Relaxed point defects in ZnCoS2 (I-42d)

Each is one defect in a periodic cell, named by the atoms that it adds and removes. Nearby atoms may have rearranged, and its site needn't be the most stable one. Unless it was free, the lattice is the bulk crystal's, which may come from another functional.

One S vacancy (Co16S31Zn16), relaxed in r2SCAN:
63
Lattice="-10.6607 0 0 0 -10.6607 0 15.991 15.991 10.6075" pbc="T T T"
Zn -5.342 -10.646 0.005
Co -2.655 -7.995 0
Zn -5.352 -5.342 0.005
Zn -0.029 -5.335 0.014
Co -8.028 -2.642 0.005
Co -2.631 -2.619 0.023
Co -8.123 -8.062 0.065
Zn 0.279 0.334 0.336
S -6.768 -6.713 1.318
S -1.315 -6.741 1.339
S -3.94 -3.998 1.326
S 1.37 -3.998 1.326
S -6.768 -1.282 1.334
S -1.315 -1.254 1.313
S -3.951 1.333 1.326
Zn 0.279 2.331 2.316
Co -2.631 -5.376 2.629
Co 2.632 -5.354 2.647
Zn -5.352 -2.654 2.647
Zn -0.029 -2.661 2.638
Co 2.538 0.066 2.587
Zn -5.342 2.651 2.647
Co -2.655 -0.001 2.652
S -1.265 1.289 3.903
S 3.939 1.277 3.94
S 1.302 3.934 3.878
S -1.328 -4.065 3.97
S 3.976 -4.056 3.963
S -4.006 -1.276 3.976
S 1.312 -1.268 3.96
S -4.002 4.033 3.961
Zn -2.669 -2.675 5.291
Zn 2.651 -2.665 5.3
Co -0.012 0.013 5.302
Co 5.307 0.012 5.296
Zn -2.626 2.645 5.254
Zn 2.65 2.681 5.303
Co 0.021 5.269 5.254
Co 5.324 5.325 5.29
S 1.277 1.337 6.639
S 6.611 1.361 6.632
S 4.043 4.004 6.635
S 9.374 3.992 6.625
S 1.281 6.634 6.628
S 6.607 6.658 6.621
S 4.037 9.329 6.633
S 9.367 9.327 6.627
Co 5.352 2.726 8.006
Co 10.655 2.671 7.97
Zn 7.98 5.314 7.957
Zn 2.705 5.351 8.005
Co 5.318 7.982 7.957
Co 10.637 7.983 7.963
Zn 2.661 10.671 7.968
Zn 7.982 10.66 7.959
S 11.989 3.963 9.298
S 9.27 6.718 9.32
S 6.642 9.264 9.3
S 11.985 9.271 9.284
S 4.002 12.061 9.29
S 9.307 12.052 9.296
S 6.633 4.061 9.381
S 4.065 6.707 9.357
